Relaxed structures from a DFT study of an adatom of H on free-standing monolayer GaTe

They can include metastable forms and reference structures, such as a clean host or a free molecule. Learned potentials proposed many of the starting structures, and made any amorphous part.

A slab (Ga72HTe72, charge +1), relaxed in HSE06:
145
Lattice="24.5458 0 0 -12.2729 21.2573 0 0 0 21" pbc="T T F"
Te 0.008 2.389 7.427
Te 20.447 2.389 7.428
Te 8.162 16.513 7.427
Te 12.293 16.513 7.427
Te -10.2 20.069 7.426
Te 6.109 20.069 7.427
Te 4.095 2.364 7.465
Te 8.184 2.363 7.457
Te 12.271 2.363 7.457
Te 16.359 2.364 7.465
Te -2.046 5.911 7.461
Te 2.051 5.912 7.458
Te 6.139 5.906 7.457
Te 10.227 5.905 7.458
Te 14.316 5.906 7.457
Te 18.404 5.912 7.458
Te -4.091 9.45 7.458
Te 0 9.45 7.458
Te 4.09 9.448 7.457
Te 8.182 9.445 7.457
Te 12.273 9.445 7.457
Te 16.364 9.448 7.457
Te -6.134 12.989 7.458
Te -2.045 12.99 7.458
Te 2.043 12.989 7.458
Te 6.133 12.982 7.458
Te 10.227 12.985 7.465
Te 14.322 12.982 7.458
Te -8.176 16.53 7.46
Te -4.089 16.532 7.458
Te -0.002 16.532 7.458
Te 4.085 16.53 7.461
Te -6.127 20.077 7.458
Te -2.045 20.075 7.457
Te 2.037 20.077 7.458
Te 10.228 20.076 7.561
Ga 0.068 0.038 8.653
Ga 4.109 0.001 8.707
Ga 8.191 0.005 8.713
Ga 12.265 0.005 8.713
Ga 16.346 0.001 8.708
Ga 20.388 0.038 8.654
Ga -2.045 3.548 8.693
Ga 6.147 3.549 8.714
Ga 10.227 3.546 8.713
Ga 14.307 3.549 8.714
Ga 2.056 3.557 8.708
Ga 18.399 3.557 8.708
Ga -4.096 7.093 8.711
Ga 0.005 7.093 8.711
Ga 4.1 7.09 8.713
Ga 8.185 7.084 8.713
Ga 12.27 7.084 8.713
Ga 16.355 7.09 8.713
Ga -6.137 10.628 8.713
Ga -2.046 10.63 8.713
Ga 2.046 10.628 8.713
Ga 6.137 10.618 8.713
Ga 10.227 10.616 8.714
Ga 14.318 10.618 8.713
Ga -8.178 14.163 8.711
Ga -4.089 14.17 8.713
Ga -0.002 14.17 8.713
Ga 4.087 14.163 8.711
Ga 8.174 14.155 8.708
Ga 12.28 14.155 8.707
Ga 10.228 17.637 8.653
Ga -10.222 17.711 8.692
Ga -6.127 17.715 8.711
Ga -2.045 17.715 8.713
Ga 2.036 17.715 8.711
Ga 6.131 17.711 8.692
Ga 0.251 0.145 11.095
Ga 20.204 0.145 11.096
Ga -2.045 3.556 11.146
Ga 10.227 17.425 11.094
Ga -10.215 17.707 11.145
Ga 6.125 17.707 11.146
Ga 4.133 0.008 11.163
Ga 8.194 0.006 11.165
Ga 12.26 0.006 11.165
Ga 16.321 0.008 11.164
Ga 10.227 3.547 11.166
Ga 2.074 3.575 11.164
Ga 6.151 3.551 11.166
Ga 14.303 3.551 11.166
Ga 18.381 3.575 11.164
Ga -4.097 7.094 11.163
Ga 0.006 7.094 11.163
Ga 4.103 7.093 11.165
Ga 8.185 7.083 11.166
Ga 12.269 7.083 11.166
Ga 16.352 7.093 11.165
Ga -6.137 10.628 11.166
Ga -2.046 10.631 11.165
Ga 2.046 10.628 11.166
Ga 6.136 10.614 11.165
Ga 10.227 10.611 11.166
Ga 14.319 10.614 11.165
Ga 8.168 14.131 11.164
Ga 12.287 14.13 11.163
Ga -8.177 14.161 11.163
Ga -4.089 14.17 11.165
Ga -0.002 14.17 11.165
Ga 4.086 14.161 11.163
Ga -6.126 17.715 11.162
Ga -2.046 17.715 11.166
Ga 2.034 17.715 11.163
Te 10.228 20.076 11.912
Te 0.009 2.398 12.438
Te 4.098 2.366 12.417
Te 8.185 2.363 12.423
Te 12.269 2.363 12.423
Te 16.357 2.366 12.418
Te 20.446 2.399 12.438
Te -2.046 5.902 12.41
Te 2.053 5.919 12.423
Te 6.139 5.907 12.424
Te 10.227 5.904 12.423
Te 14.315 5.907 12.423
Te 18.402 5.919 12.423
Te -4.09 9.449 12.421
Te -0.001 9.449 12.421
Te 4.09 9.448 12.424
Te 8.181 9.444 12.424
Te 12.273 9.444 12.424
Te 16.365 9.448 12.423
Te -6.134 12.99 12.421
Te -2.046 12.99 12.421
Te 2.043 12.99 12.421
Te 6.128 12.977 12.423
Te 10.227 12.982 12.417
Te 14.327 12.977 12.423
Te -8.183 16.534 12.409
Te -4.09 16.531 12.421
Te -0.001 16.531 12.421
Te 4.092 16.534 12.409
Te 8.155 16.508 12.437
Te 12.3 16.507 12.436
Te -10.191 20.065 12.437
Te -6.12 20.075 12.423
Te -2.046 20.075 12.423
Te 2.029 20.075 12.423
Te 6.1 20.065 12.438
H 10.229 20.077 13.574

A slab (Ga72HTe72, charge -1), relaxed in r2SCAN+rVV10:
145
Lattice="24.3866 0 0 -12.1933 21.1194 0 0 0 21" pbc="T T F"
Te 8.127 2.347 7.525
Te 16.268 2.349 7.549
Te 4.066 2.386 7.466
Te 12.2 2.35 7.53
Te 2.028 5.862 7.549
Te 6.105 5.879 7.531
Te 10.166 5.873 7.53
Te 14.233 5.873 7.541
Te 4.065 9.392 7.544
Te 8.135 9.401 7.537
Te 12.199 9.397 7.55
Te -4.072 16.428 7.549
Te 0.003 16.427 7.544
Te -6.063 19.93 7.466
Te -2.019 19.949 7.531
Te 2.047 19.947 7.536
Te 0.007 2.315 7.626
Te 20.334 2.346 7.563
Te -2.026 5.858 7.56
Te 18.297 5.868 7.555
Te -4.063 9.389 7.558
Te 0 9.387 7.553
Te 16.261 9.395 7.555
Te -6.103 12.919 7.561
Te -2.034 12.909 7.553
Te 2.035 12.91 7.551
Te 6.104 12.916 7.555
Te 10.168 12.923 7.559
Te 14.229 12.919 7.564
Te 4.075 16.43 7.555
Te 8.152 16.441 7.599
Te -8.155 16.451 7.626
Te 12.214 16.458 7.641
Te 6.114 19.946 7.558
Te 10.198 19.95 7.641
Te -10.122 19.97 7.6
Ga 12.201 0 8.789
Ga 16.268 -0.002 8.803
Ga 20.329 0.006 8.846
Ga -2.026 3.516 8.839
Ga 2.072 3.509 8.815
Ga 6.076 3.515 8.775
Ga 10.155 3.518 8.782
Ga 14.227 3.521 8.795
Ga 18.301 3.518 8.812
Ga -4.055 7.038 8.813
Ga 0.008 7.036 8.814
Ga 4.067 7.035 8.794
Ga 8.131 7.049 8.79
Ga 12.194 7.043 8.795
Ga 16.263 7.044 8.806
Ga -6.095 10.572 8.813
Ga -2.028 10.564 8.811
Ga 2.035 10.561 8.806
Ga 6.1 10.562 8.801
Ga 10.163 10.572 8.804
Ga 14.228 10.573 8.813
Ga -8.131 14.089 8.84
Ga -4.065 14.091 8.814
Ga 0 14.084 8.805
Ga 4.068 14.083 8.811
Ga 8.136 14.082 8.828
Ga 12.2 14.085 8.848
Ga -6.088 17.642 8.815
Ga -2.036 17.606 8.794
Ga 2.035 17.604 8.801
Ga 6.101 17.607 8.828
Ga -4.08 21.107 8.774
Ga 4.171 0.063 8.862
Ga 10.172 17.607 8.899
Ga -10.154 17.671 8.916
Ga -12.129 21.092 8.916
Ga 16.254 -0.002 11.229
Ga 2.08 3.501 11.245
Ga 6.06 3.493 11.204
Ga 10.149 3.515 11.207
Ga 14.222 3.521 11.221
Ga 18.298 3.518 11.239
Ga -4.056 7.04 11.24
Ga 0.01 7.034 11.241
Ga 4.069 7.032 11.222
Ga 8.124 7.04 11.216
Ga 12.191 7.039 11.221
Ga 16.261 7.043 11.232
Ga -6.094 10.569 11.24
Ga -2.028 10.564 11.237
Ga 2.034 10.558 11.232
Ga 6.096 10.555 11.228
Ga 10.156 10.56 11.23
Ga 14.226 10.571 11.24
Ga -4.066 14.094 11.241
Ga -0.002 14.085 11.232
Ga 4.063 14.08 11.237
Ga -2.038 17.61 11.221
Ga 2.027 17.604 11.228
Ga -6.09 17.653 11.245
Ga -4.108 21.104 11.204
Ga -0.003 21.117 11.215
Ga -2.028 3.519 11.263
Ga -8.13 14.086 11.264
Ga 8.125 14.07 11.255
Ga 12.183 14.095 11.274
Ga 6.086 17.603 11.254
Ga 10.153 17.596 11.329
Ga -8.337 21.001 11.297
Ga 8.136 21.107 11.272
Ga 14.184 17.605 11.354
Ga 12.176 21.084 11.354
Te 8.12 2.343 12.449
Te 4.082 2.332 12.499
Te 12.187 2.349 12.469
Te 16.252 2.349 12.482
Te 0.017 2.366 12.508
Te 20.316 2.353 12.514
Te -2.03 5.876 12.507
Te 2.044 5.866 12.489
Te 6.104 5.856 12.461
Te 10.159 5.862 12.469
Te 14.224 5.867 12.48
Te 18.29 5.869 12.491
Te -4.062 9.39 12.492
Te 0.003 9.389 12.493
Te 4.066 9.38 12.482
Te 8.128 9.381 12.484
Te 12.191 9.382 12.483
Te 16.259 9.388 12.491
Te -6.089 12.907 12.507
Te -2.03 12.911 12.492
Te 2.028 12.906 12.489
Te 6.086 12.894 12.497
Te 10.152 12.884 12.507
Te 14.226 12.9 12.516
Te -8.105 16.434 12.508
Te -4.061 16.439 12.488
Te -0.006 16.434 12.481
Te 4.047 16.426 12.496
Te 8.093 16.407 12.526
Te -6.101 19.972 12.499
Te -2.039 19.961 12.46
Te 2.027 19.951 12.484
Te 6.072 19.952 12.506
Te 12.152 16.388 12.599
Te 10.105 19.932 12.597
Te -10.409 19.805 12.827
H 12.484 18.944 13.534

A slab (Ga72HTe72, charge -1), relaxed in r2SCAN+rVV10:
145
Lattice="24.3866 0 0 -12.1933 21.1194 0 0 0 21" pbc="T T F"
Te 16.262 2.348 7.536
Te 12.189 2.35 7.54
Te 20.323 2.384 7.479
Te 14.222 5.874 7.54
Te 18.284 5.879 7.541
Te 16.253 9.401 7.545
Te -2.045 19.947 7.545
Te 2.021 19.95 7.541
Te 6.067 19.932 7.478
Te -0.004 2.316 7.631
Te 4.055 2.346 7.57
Te 8.121 2.349 7.558
Te -2.027 5.861 7.557
Te 2.028 5.858 7.568
Te 6.091 5.868 7.563
Te 10.156 5.873 7.55
Te -4.064 9.392 7.553
Te 0.002 9.387 7.562
Te 4.065 9.39 7.566
Te 8.128 9.395 7.563
Te 12.19 9.397 7.558
Te -6.103 12.917 7.564
Te -2.033 12.91 7.559
Te 2.035 12.909 7.561
Te 6.105 12.919 7.569
Te 10.16 12.92 7.572
Te 14.22 12.923 7.567
Te -8.15 16.441 7.607
Te -4.074 16.431 7.563
Te -0.002 16.428 7.553
Te 4.074 16.429 7.558
Te 8.156 16.451 7.632
Te 12.176 16.457 7.645
Te -10.194 19.95 7.645
Te -6.111 19.946 7.566
Te 10.127 19.969 7.608
Ga 8.12 -0.002 8.812
Ga 12.187 0 8.799
Ga 2.029 3.516 8.846
Ga 6.087 3.518 8.821
Ga 10.162 3.522 8.804
Ga 14.233 3.519 8.791
Ga 18.312 3.516 8.785
Ga 22.319 3.509 8.823
Ga -0.006 7.036 8.822
Ga 4.057 7.039 8.821
Ga 8.126 7.045 8.814
Ga 12.194 7.044 8.804
Ga 16.257 7.049 8.799
Ga 20.321 7.036 8.803
Ga -6.099 10.563 8.81
Ga -2.033 10.561 8.814
Ga 2.03 10.564 8.82
Ga 6.097 10.572 8.821
Ga 10.16 10.574 8.822
Ga 14.225 10.573 8.813
Ga -4.067 14.084 8.819
Ga 0.001 14.084 8.814
Ga 4.067 14.091 8.823
Ga 8.133 14.09 8.847
Ga 16.252 14.083 8.836
Ga -6.1 17.607 8.836
Ga -2.034 17.604 8.81
Ga 2.038 17.607 8.803
Ga 6.091 17.641 8.824
Ga 4.082 21.107 8.785
Ga 4.06 0.006 8.854
Ga 20.224 0.06 8.87
Ga 12.189 14.086 8.856
Ga 14.215 17.608 8.906
Ga 10.157 17.668 8.921
Ga 12.135 21.094 8.92
Ga 6.09 3.517 11.247
Ga 10.167 3.521 11.23
Ga 14.238 3.516 11.216
Ga 18.329 3.493 11.214
Ga -0.008 7.034 11.249
Ga 4.059 7.041 11.247
Ga 8.127 7.043 11.24
Ga 12.197 7.04 11.23
Ga 16.264 7.041 11.224
Ga 20.319 7.033 11.23
Ga -6.095 10.556 11.237
Ga -2.033 10.559 11.24
Ga 2.03 10.564 11.246
Ga 6.096 10.57 11.248
Ga 10.162 10.572 11.248
Ga 14.232 10.561 11.238
Ga -4.062 14.081 11.246
Ga 0.003 14.085 11.24
Ga 4.067 14.093 11.249
Ga -2.026 17.604 11.236
Ga 2.04 17.61 11.23
Ga -4.06 21.117 11.238
Ga 0.004 21.117 11.225
Ga 4.108 21.105 11.214
Ga 2.032 3.519 11.27
Ga 22.311 3.502 11.253
Ga -8.124 14.072 11.263
Ga 8.132 14.087 11.271
Ga 12.206 14.098 11.282
Ga -10.154 17.597 11.336
Ga -6.085 17.605 11.262
Ga 6.092 17.651 11.253
Ga 8.333 20.999 11.306
Ga -8.138 21.104 11.28
Ga 10.203 17.603 11.358
Ga -12.173 21.086 11.357
Te 8.137 2.349 12.491
Te 12.201 2.349 12.479
Te 16.268 2.344 12.458
Te 20.307 2.332 12.507
Te -0.013 2.366 12.515
Te 4.073 2.351 12.522
Te -2.042 5.866 12.496
Te 2.032 5.876 12.514
Te 6.098 5.869 12.499
Te 10.164 5.868 12.489
Te 14.229 5.864 12.479
Te 18.284 5.857 12.47
Te -4.065 9.381 12.49
Te -0.002 9.389 12.5
Te 4.064 9.39 12.501
Te 8.13 9.388 12.5
Te 12.197 9.384 12.492
Te 16.26 9.382 12.493
Te -6.085 12.895 12.505
Te -2.027 12.907 12.497
Te 2.031 12.91 12.501
Te 6.091 12.907 12.515
Te 10.163 12.901 12.523
Te 14.237 12.885 12.516
Te -8.093 16.409 12.533
Te -4.046 16.426 12.505
Te 0.007 16.434 12.49
Te 4.062 16.438 12.497
Te 8.107 16.434 12.516
Te -6.071 19.952 12.515
Te -2.026 19.951 12.493
Te 2.04 19.96 12.47
Te 6.101 19.971 12.509
Te 12.235 16.391 12.608
Te -10.109 19.932 12.606
Te 10.409 19.806 12.825
H 11.913 18.941 13.522

A slab (Ga72HTe72, charge -1), relaxed in r2SCAN+rVV10:
145
Lattice="24.3866 0 0 -12.1933 21.1194 0 0 0 21" pbc="T T F"
Te 20.32 2.405 7.239
Te 5.981 19.893 7.215
Te 16.237 2.36 7.327
Te 1.961 19.936 7.329
Te 10.145 20.013 7.333
Te 4.07 2.356 7.406
Te 8.117 2.361 7.393
Te 12.17 2.364 7.354
Te -2.017 5.853 7.385
Te 2.046 5.876 7.415
Te 6.102 5.893 7.417
Te 10.154 5.901 7.4
Te 14.212 5.897 7.378
Te 18.281 5.871 7.379
Te -4.067 9.378 7.399
Te 0.003 9.372 7.415
Te 4.085 9.42 7.43
Te 8.138 9.432 7.437
Te 12.186 9.431 7.439
Te 16.25 9.396 7.415
Te -6.117 12.906 7.437
Te -2.045 12.891 7.405
Te 2.028 12.897 7.407
Te -4.099 16.415 7.406
Te -0.036 16.408 7.373
Te 4.039 16.412 7.381
Te -6.132 19.937 7.405
Te -2.08 19.943 7.359
Te 0.033 2.291 7.512
Te 14.213 12.941 7.463
Te 6.127 12.965 7.451
Te 10.176 12.965 7.471
Te -8.165 16.429 7.464
Te 8.171 16.528 7.529
Te 12.142 16.489 7.648
Te -10.218 19.945 7.575
Ga 20.169 0.047 8.473
Ga 4.026 21.106 8.543
Ga 8.099 0.003 8.639
Ga 12.148 0.007 8.601
Ga 10.156 3.541 8.636
Ga 14.216 3.532 8.603
Ga 18.307 3.491 8.583
Ga 22.329 3.493 8.627
Ga 16.259 7.037 8.65
Ga 20.327 7.019 8.638
Ga -2.059 17.6 8.632
Ga 2 17.598 8.611
Ga 4.063 0.021 8.692
Ga 2.06 3.535 8.69
Ga 6.094 3.537 8.663
Ga -0.002 7.022 8.669
Ga 4.071 7.065 8.676
Ga 8.132 7.076 8.674
Ga 12.192 7.069 8.66
Ga -2.037 10.545 8.663
Ga 18.291 10.549 8.673
Ga 2.027 10.558 8.674
Ga 6.112 10.614 8.695
Ga 10.162 10.617 8.71
Ga 14.234 10.583 8.698
Ga -8.136 14.087 8.73
Ga -4.072 14.071 8.671
Ga -0.011 14.072 8.652
Ga 4.049 14.092 8.673
Ga 8.154 14.163 8.724
Ga -6.119 17.597 8.688
Ga 6.041 17.643 8.659
Ga 12.2 14.086 8.811
Ga -10.139 17.597 8.841
Ga 12.067 21.069 8.815
Ga 10.158 17.796 8.877
Ga 8.038 20.724 10.847
Ga 12.149 0.007 11.024
Ga 18.378 3.366 11.011
Ga 14.228 3.53 11.028
Ga 1.974 17.598 11.037
Ga 3.986 21.113 10.971
Ga 4.136 0.018 11.108
Ga 8.129 0.004 11.064
Ga 22.339 3.424 11.052
Ga 2.09 3.546 11.108
Ga 6.11 3.542 11.091
Ga 10.169 3.541 11.062
Ga -0.009 6.993 11.097
Ga 16.295 6.975 11.074
Ga 20.334 6.988 11.065
Ga 4.081 7.076 11.103
Ga 8.138 7.078 11.099
Ga 12.199 7.065 11.086
Ga -2.035 10.53 11.089
Ga 2.021 10.546 11.099
Ga 14.267 10.548 11.124
Ga 18.305 10.526 11.099
Ga 6.122 10.634 11.123
Ga 10.165 10.63 11.138
Ga -4.06 14.061 11.096
Ga -0.009 14.067 11.079
Ga 4.043 14.083 11.098
Ga 8.187 14.226 11.146
Ga -6.101 17.582 11.116
Ga -2.054 17.598 11.057
Ga 5.954 17.615 11.098
Ga 9.429 18.584 11.083
Ga -8.119 14.07 11.16
Ga 12.254 14.129 11.233
Ga 14.198 17.52 11.261
Ga -12.153 21.067 11.28
Te 20.384 2.031 12.189
Te 16.255 2.325 12.247
Te 12.201 2.349 12.293
Te 0.048 2.394 12.343
Te 8.149 2.356 12.323
Te 18.333 5.737 12.286
Te -2.048 5.784 12.324
Te 10.169 5.879 12.338
Te 14.228 5.854 12.322
Te -4.054 9.331 12.341
Te -0.009 9.349 12.347
Te -2.027 12.88 12.344
Te 2.014 12.892 12.35
Te -4.049 16.415 12.344
Te -0.035 16.424 12.317
Te 3.952 16.42 12.349
Te -2.041 19.949 12.314
Te 1.971 19.956 12.267
Te 5.934 19.972 12.3
Te 4.108 2.365 12.378
Te 2.057 5.893 12.365
Te 6.113 5.889 12.351
Te 16.295 9.313 12.351
Te 4.083 9.427 12.358
Te 8.135 9.417 12.372
Te 12.201 9.401 12.36
Te 14.279 12.847 12.427
Te -6.066 12.867 12.366
Te 6.119 12.998 12.364
Te 10.16 12.958 12.424
Te -8.064 16.402 12.437
Te 12.184 16.403 12.432
Te 8.067 16.625 12.35
Te -6.048 19.945 12.363
Te -10.023 19.956 12.402
Te 10.581 19.922 13.097
H 11.871 19.086 13.785

A slab (Ga72HTe72, charge -1), relaxed in HSE06:
145
Lattice="24.5458 0 0 -12.2729 21.2573 0 0 0 21" pbc="T T F"
Te 20.453 2.421 7.239
Te 6.017 20.026 7.211
Te 12.25 2.382 7.348
Te 16.342 2.378 7.323
Te 1.973 20.067 7.319
Te 10.216 20.146 7.342
Te 4.099 2.371 7.403
Te 8.171 2.379 7.385
Te -2.029 5.889 7.386
Te 2.061 5.913 7.412
Te 6.144 5.934 7.412
Te 10.221 5.943 7.396
Te 14.306 5.938 7.376
Te 18.401 5.908 7.378
Te -4.092 9.437 7.397
Te 0.004 9.433 7.411
Te 4.113 9.481 7.428
Te 8.193 9.498 7.436
Te 12.266 9.496 7.436
Te 16.357 9.458 7.414
Te -6.156 12.988 7.433
Te -2.057 12.973 7.4
Te 2.043 12.981 7.403
Te -4.124 16.52 7.398
Te -0.036 16.513 7.366
Te 4.065 16.521 7.376
Te -6.167 20.067 7.397
Te -2.092 20.073 7.351
Te 0.035 2.306 7.503
Te 14.306 13.028 7.466
Te 6.169 13.05 7.451
Te 10.245 13.055 7.478
Te -8.217 16.536 7.464
Te 8.222 16.638 7.521
Te 12.22 16.602 7.648
Te -10.279 20.073 7.562
Ga 20.301 0.047 8.468
Ga 4.048 21.245 8.531
Ga 8.155 0.005 8.623
Ga 12.228 0.008 8.585
Ga 18.426 3.513 8.576
Ga 22.479 3.511 8.619
Ga 10.222 3.566 8.623
Ga 14.308 3.557 8.593
Ga 16.366 7.084 8.642
Ga 20.461 7.064 8.631
Ga -0.011 14.163 8.64
Ga -2.071 17.714 8.617
Ga 2.012 17.714 8.597
Ga 6.081 17.759 8.648
Ga 4.092 0.018 8.678
Ga 2.073 3.556 8.679
Ga 6.137 3.562 8.651
Ga 0 7.068 8.66
Ga 4.1 7.111 8.666
Ga 8.186 7.125 8.664
Ga 12.272 7.118 8.651
Ga -2.049 10.612 8.653
Ga 2.041 10.627 8.664
Ga 18.412 10.618 8.664
Ga 6.152 10.684 8.688
Ga 10.23 10.688 8.705
Ga 14.327 10.652 8.69
Ga -8.185 14.179 8.722
Ga -4.098 14.162 8.659
Ga 4.076 14.185 8.662
Ga 8.206 14.263 8.719
Ga -6.154 17.712 8.675
Ga 12.281 14.186 8.811
Ga -10.205 17.717 8.834
Ga 12.161 21.209 8.802
Ga 10.22 17.908 8.869
Ga 8.079 20.858 10.867
Ga 12.228 0.009 11.035
Ga 18.494 3.388 11.031
Ga 14.32 3.553 11.044
Ga 1.985 17.715 11.05
Ga 4.004 21.254 10.985
Ga 4.171 0.016 11.121
Ga 8.185 0.007 11.075
Ga 22.484 3.439 11.071
Ga 2.101 3.567 11.125
Ga 6.153 3.567 11.104
Ga 10.235 3.566 11.075
Ga -0.009 7.039 11.114
Ga 16.401 7.024 11.093
Ga 20.467 7.031 11.084
Ga 4.108 7.121 11.119
Ga 8.192 7.127 11.116
Ga 12.279 7.114 11.104
Ga -2.047 10.597 11.106
Ga 2.036 10.616 11.116
Ga 14.36 10.618 11.143
Ga 18.426 10.593 11.117
Ga 6.16 10.703 11.142
Ga -4.084 14.152 11.111
Ga -0.009 14.159 11.093
Ga 4.07 14.177 11.114
Ga -6.132 17.698 11.129
Ga -2.065 17.713 11.069
Ga 5.992 17.736 11.113
Ga 9.483 18.698 11.1
Ga 10.232 10.703 11.159
Ga -8.166 14.161 11.179
Ga 8.235 14.325 11.168
Ga 12.338 14.23 11.259
Ga 14.301 17.632 11.28
Ga -12.205 21.21 11.292
Te 20.512 2.046 12.203
Te 16.356 2.34 12.259
Te 8.204 2.372 12.331
Te 12.278 2.365 12.3
Te -2.059 5.819 12.333
Te 18.45 5.776 12.298
Te 10.236 5.919 12.346
Te 14.32 5.893 12.331
Te -0.034 16.531 12.324
Te -2.054 20.08 12.318
Te 1.979 20.087 12.275
Te 5.959 20.104 12.311
Te 0.049 2.408 12.359
Te 4.138 2.382 12.382
Te 2.071 5.93 12.375
Te 6.154 5.929 12.36
Te -4.078 9.39 12.351
Te -0.007 9.411 12.357
Te 16.402 9.377 12.362
Te 4.108 9.486 12.369
Te 8.189 9.48 12.384
Te 12.281 9.463 12.373
Te -6.1 12.949 12.377
Te 14.376 12.931 12.438
Te -2.038 12.963 12.352
Te 2.026 12.978 12.359
Te 10.225 13.048 12.435
Te 6.155 13.081 12.377
Te -8.104 16.51 12.446
Te -4.069 16.521 12.351
Te 3.976 16.53 12.354
Te 8.108 16.737 12.371
Te -10.074 20.084 12.416
Te -6.079 20.076 12.37
Te 12.291 16.506 12.467
Te 10.687 20.039 13.096
H 11.967 19.205 13.789

A slab (Ga72HTe72, charge -2, net moment 1 μB), relaxed in r2SCAN+rVV10:
145
Lattice="24.3866 0 0 -12.1933 21.1194 0 0 0 21" pbc="T T F"
Te 4.067 2.389 7.474
Te 8.126 2.357 7.518
Te 12.199 2.352 7.541
Te 16.268 2.361 7.536
Te 2.021 5.864 7.542
Te 6.111 5.882 7.524
Te 10.158 5.874 7.522
Te 14.24 5.873 7.531
Te 18.288 5.868 7.545
Te -4.063 9.401 7.543
Te 4.065 9.404 7.531
Te 8.136 9.404 7.547
Te 12.198 9.408 7.536
Te -2.042 12.908 7.544
Te 2.043 12.911 7.54
Te 6.096 12.917 7.546
Te 0.005 16.438 7.531
Te -6.068 19.932 7.463
Te -2.012 19.949 7.524
Te 2.039 19.947 7.528
Te 6.121 19.947 7.547
Te 0.008 2.326 7.614
Te 20.333 2.349 7.571
Te -2.019 5.86 7.55
Te -0.002 9.389 7.563
Te 16.259 9.396 7.565
Te -6.096 12.919 7.552
Te 10.176 12.925 7.551
Te 14.222 12.92 7.558
Te -4.072 16.428 7.558
Te 4.075 16.432 7.565
Te -8.153 16.459 7.613
Te 8.153 16.452 7.589
Te 12.214 16.46 7.648
Te -10.114 19.972 7.594
Te 10.192 19.951 7.634
Ga 16.268 0.004 8.796
Ga 20.327 0.004 8.844
Ga -2.022 3.524 8.836
Ga 2.067 3.516 8.813
Ga 6.081 3.524 8.775
Ga 10.15 3.526 8.782
Ga 14.233 3.528 8.794
Ga 18.295 3.524 8.811
Ga -4.057 7.044 8.807
Ga 0.005 7.035 8.813
Ga 4.066 7.044 8.789
Ga 8.132 7.047 8.79
Ga 12.195 7.047 8.79
Ga 16.261 7.041 8.805
Ga -6.088 10.575 8.812
Ga -2.036 10.569 8.81
Ga 2.04 10.568 8.803
Ga 6.094 10.569 8.8
Ga 10.17 10.578 8.803
Ga 14.22 10.577 8.812
Ga -8.13 14.092 8.834
Ga -4.065 14.087 8.814
Ga 0.001 14.087 8.799
Ga 4.067 14.08 8.81
Ga 8.135 14.086 8.823
Ga 12.2 14.084 8.846
Ga -6.093 17.645 8.813
Ga -2.03 17.609 8.793
Ga 2.029 17.609 8.799
Ga 6.107 17.614 8.826
Ga -4.076 21.111 8.771
Ga 0.008 21.117 8.79
Ga 4.174 0.063 8.862
Ga 10.168 17.612 8.899
Ga -10.147 17.675 8.913
Ga -12.129 21.098 8.909
Ga 16.254 0.003 11.233
Ga 2.073 3.509 11.245
Ga 6.062 3.497 11.206
Ga 10.143 3.522 11.209
Ga 14.228 3.527 11.223
Ga 18.291 3.523 11.239
Ga -4.059 7.046 11.244
Ga 0.007 7.033 11.241
Ga 4.068 7.04 11.226
Ga 8.123 7.038 11.216
Ga 12.191 7.043 11.227
Ga 16.259 7.039 11.232
Ga -6.088 10.572 11.242
Ga -2.036 10.569 11.238
Ga 2.039 10.566 11.232
Ga 6.09 10.562 11.229
Ga 10.163 10.565 11.231
Ga 14.218 10.574 11.241
Ga -4.066 14.089 11.241
Ga -0.001 14.089 11.237
Ga 4.062 14.078 11.237
Ga -2.031 17.613 11.223
Ga 2.021 17.61 11.228
Ga -6.094 17.654 11.245
Ga -4.106 21.107 11.209
Ga -0.004 21.114 11.216
Ga -2.026 3.528 11.263
Ga -8.128 14.086 11.268
Ga 8.125 14.074 11.259
Ga 12.183 14.093 11.273
Ga 6.092 17.611 11.254
Ga 10.15 17.6 11.331
Ga -8.336 20.999 11.298
Ga 8.135 21.104 11.271
Ga 14.192 17.607 11.354
Ga 12.173 21.092 11.354
Te 4.078 2.331 12.492
Te 0.015 2.378 12.515
Te 8.119 2.351 12.459
Te 12.186 2.351 12.459
Te 16.252 2.36 12.494
Te 20.315 2.354 12.504
Te -2.024 5.879 12.516
Te 2.036 5.869 12.494
Te 6.108 5.857 12.467
Te 10.15 5.864 12.479
Te 14.231 5.867 12.491
Te 18.281 5.869 12.499
Te -4.061 9.4 12.507
Te 0.002 9.392 12.482
Te 4.066 9.393 12.494
Te 8.128 9.384 12.474
Te 12.19 9.392 12.498
Te 16.257 9.389 12.481
Te -6.081 12.906 12.516
Te -2.038 12.91 12.501
Te 2.037 12.907 12.499
Te 6.078 12.896 12.505
Te 10.159 12.885 12.515
Te 14.219 12.901 12.522
Te -8.101 16.438 12.518
Te -4.06 16.439 12.479
Te -0.004 16.444 12.495
Te 4.048 16.428 12.485
Te 8.093 16.417 12.536
Te -6.109 19.971 12.503
Te -2.033 19.96 12.469
Te 2.019 19.951 12.491
Te 6.078 19.953 12.514
Te 12.154 16.389 12.592
Te 10.1 19.934 12.603
Te -10.404 19.808 12.827
H 12.493 18.947 13.537
